Relaxed structures: R-3 ZnPtF6(01-12) on Pnma SrCO3(101)

2 cells of ZnPtF6(01-12) on 1 of SrCO3(101), with [2-1-10] along [010]; the film is strained by +4.6% and −4.6% in the plane and +0.5% along its normal. The learned potential PET-MAD placed the film on the substrate, for up to three pairs of terminations. DFT then relaxed up to 6 Å on each side of the interface, with the rest of the substrate held and the rest of the film rigid, and the same atoms of each slab alone.

The interface (16 C, 60 F, 48 O, 10 Pt, 16 Sr and 10 Zn atoms), relaxed in r2SCAN+rVV10:
160
Lattice="5.1074 0 0 0 10.2787 0 0 0 50.4" pbc="T T F"
O 2.699 10.059 6.547
O 4.949 10.053 6.552
C 3.825 0.295 6.868
Sr 1.27 1.914 7.03
O 0.164 4.204 7.375
O 2.385 4.184 7.401
O 3.827 1.422 7.529
C 1.277 4.77 7.65
Sr 1.274 8.334 7.687
O 1.282 5.925 8.258
O 3.829 7.765 8.386
Sr 3.829 5.321 9.17
C 3.829 8.764 9.191
O 1.277 1.886 9.464
O 2.717 9.291 9.571
O 4.94 9.289 9.575
Sr 3.83 1.368 10.13
C 1.278 3.012 10.097
O 2.391 3.546 10.447
O 0.164 3.553 10.435
O 2.717 6.633 11.324
O 4.944 6.63 11.329
C 3.831 7.151 11.709
Sr 1.277 8.806 11.658
O 0.158 0.875 12.195
O 2.395 0.875 12.195
O 3.831 8.241 12.4
Sr 1.277 4.817 12.468
C 1.277 1.408 12.568
O 3.831 4.31 13.25
O 1.277 2.426 13.361
C 3.831 5.328 14.042
Sr 3.831 1.919 14.143
O 1.277 8.774 14.21
O 2.712 5.861 14.415
O 4.949 5.861 14.415
C 1.277 9.864 14.901
Sr 3.831 8.209 14.952
O 0.158 0.116 15.276
O 2.395 0.116 15.276
O 2.712 3.217 16.171
O 4.949 3.217 16.171
C 3.831 3.748 16.546
Sr 1.277 5.403 16.495
O 0.158 7.751 17.032
O 2.395 7.751 17.032
O 3.831 4.838 17.237
Sr 1.277 1.415 17.305
C 1.277 8.283 17.405
O 3.831 0.907 18.087
O 1.277 9.302 18.198
C 3.831 1.925 18.879
O 1.277 5.37 19.048
Sr 3.831 8.794 18.98
O 2.712 2.458 19.253
O 4.949 2.458 19.253
Sr 3.829 4.811 19.794
C 1.276 6.448 19.759
O 0.162 6.968 20.142
O 2.391 6.973 20.138
O 2.703 10.069 20.964
O 4.931 10.027 21.087
Sr 1.272 1.974 21.289
C 3.806 0.306 21.375
O 0.145 4.309 21.9
O 2.38 4.339 21.861
O 3.797 1.423 22.02
C 1.265 4.831 22.271
Sr 1.292 8.245 22.28
O 1.264 5.807 23.108
O 3.861 7.659 23.106
O 1.131 2.108 23.772
Sr 3.826 5.324 23.849
C 3.872 8.76 23.798
O 2.792 9.434 23.922
O 4.98 9.202 24.282
Sr 3.928 1.296 24.489
C 1.374 3 24.655
O 2.533 3.46 24.832
O 0.348 3.402 25.384
F 2.107 6.262 25.618
F 1.857 0.858 25.997
F 4.349 5.455 26.783
F 3.661 8.018 26.846
F 4.322 0.289 26.975
F 3.561 2.778 27.165
Zn 0.267 3.742 27.318
Pt 2.758 6.378 27.414
Zn 0.151 8.922 27.56
Pt 2.691 1.144 27.696
F 1.879 4.738 27.944
F 1.1 7.26 27.942
F 1.091 2.083 28.225
F 1.837 9.741 28.171
F 3.482 6.551 29.236
F 4.642 4.013 29.301
F 3.587 1.4 29.404
F 4.507 9.105 29.39
F 1.863 3.334 30.547
F 1.076 5.865 30.549
F 1.083 0.717 30.587
F 1.836 8.441 30.557
Pt 0.228 4.214 31.113
Zn 2.783 6.762 31.115
Pt 0.217 9.349 31.143
Zn 2.769 1.656 31.18
F 4.465 2.572 31.698
F 3.695 5.091 31.715
F 4.465 7.711 31.698
F 3.695 10.23 31.715
F 1.008 4.436 32.899
F 1.008 9.575 32.899
F 1.997 1.878 32.97
F 1.997 7.017 32.97
F 4.421 1.217 34.156
F 3.643 3.732 34.164
F 4.421 6.357 34.156
F 3.643 8.872 34.164
Pt 2.78 2.095 34.747
Zn 0.222 4.663 34.745
Pt 2.78 7.235 34.747
Zn 0.222 9.803 34.745
F 1.911 0.458 35.32
F 1.141 2.977 35.337
F 1.911 5.597 35.32
F 1.141 8.116 35.337
F 3.562 2.322 36.521
F 3.562 7.461 36.521
F 4.55 4.903 36.592
F 4.55 10.042 36.592
F 1.09 1.618 37.786
F 1.868 4.242 37.778
F 1.09 6.758 37.786
F 1.868 9.382 37.778
Zn 2.769 2.555 38.391
Pt 0.231 5.118 38.352
Zn 2.769 7.695 38.391
Pt 0.231 10.257 38.352
F 4.482 3.471 38.942
F 4.482 8.611 38.942
F 3.723 0.881 38.963
F 3.723 6.02 38.963
F 1.056 0.219 40.102
F 1.056 5.359 40.102
F 2.025 2.79 40.248
F 2.025 7.93 40.248
F 3.667 4.707 41.528
F 3.667 9.846 41.528
F 4.407 2.122 41.56
F 4.407 7.262 41.56
Zn 0.293 0.463 41.893
Zn 0.293 5.603 41.893
Pt 2.775 3.062 42.077
Pt 2.775 8.201 42.077
F 1.862 1.431 42.637
F 1.151 3.998 42.624
F 1.862 6.571 42.637
F 1.151 9.137 42.624
F 3.493 3.313 43.806
F 3.493 8.452 43.806

The strained slab of R-3 ZnPtF6(01-12) alone (60 F, 10 Pt and 10 Zn atoms), relaxed in r2SCAN+rVV10:
80
Lattice="5.1074 0 0 0 10.2787 0 0 0 32" pbc="T T F"
F 2.057 0.886 6.945
F 2.057 6.026 6.945
F 4.395 0.203 8.135
F 3.685 2.771 8.117
F 4.395 5.342 8.135
F 3.685 7.91 8.117
Pt 2.771 1.141 8.677
Pt 2.771 6.28 8.676
Zn 0.145 3.736 8.856
Zn 0.145 8.876 8.856
F 1.135 2.079 9.181
F 1.876 4.633 9.21
F 1.136 7.219 9.181
F 1.876 9.772 9.21
F 3.51 1.416 10.508
F 3.51 6.555 10.508
F 4.493 3.978 10.651
F 4.493 9.117 10.651
F 1.059 0.721 11.813
F 1.816 3.316 11.788
F 1.059 5.86 11.814
F 1.816 8.455 11.788
Zn 2.77 1.64 12.351
Pt 0.203 4.216 12.396
Zn 2.77 6.779 12.35
Pt 0.203 9.356 12.396
F 4.45 2.578 12.953
F 3.68 5.097 12.969
F 4.45 7.718 12.953
F 3.68 10.236 12.969
F 1.982 1.884 14.224
F 0.993 4.442 14.153
F 1.982 7.024 14.224
F 0.993 9.582 14.153
F 4.407 1.224 15.41
F 3.629 3.739 15.418
F 4.407 6.363 15.41
F 3.629 8.878 15.418
Pt 2.766 2.102 16.002
Zn 0.208 4.67 15.999
Pt 2.766 7.241 16.002
Zn 0.208 9.809 15.999
F 1.897 0.464 16.574
F 1.127 2.983 16.591
F 1.897 5.603 16.574
F 1.127 8.122 16.591
F 3.547 2.328 17.775
F 4.536 4.909 17.846
F 3.547 7.468 17.775
F 4.536 10.049 17.846
F 1.075 1.625 19.04
F 1.853 4.249 19.032
F 1.075 6.764 19.04
F 1.853 9.388 19.032
Zn 2.755 2.562 19.645
Pt 0.217 5.124 19.607
Zn 2.755 7.701 19.645
Pt 0.217 10.264 19.607
F 3.708 0.887 20.218
F 4.468 3.478 20.196
F 3.708 6.027 20.218
F 4.468 8.617 20.196
F 1.042 0.226 21.356
F 1.042 5.365 21.356
F 2.011 2.797 21.502
F 2.011 7.936 21.502
F 4.392 2.129 22.815
F 3.652 4.713 22.782
F 4.392 7.268 22.815
F 3.652 9.852 22.782
Zn 0.279 0.47 23.147
Zn 0.279 5.609 23.147
Pt 2.76 3.068 23.331
Pt 2.76 8.208 23.331
F 1.848 1.438 23.891
F 1.137 4.004 23.878
F 1.848 6.577 23.891
F 1.137 9.143 23.878
F 3.478 3.319 25.06
F 3.478 8.459 25.06
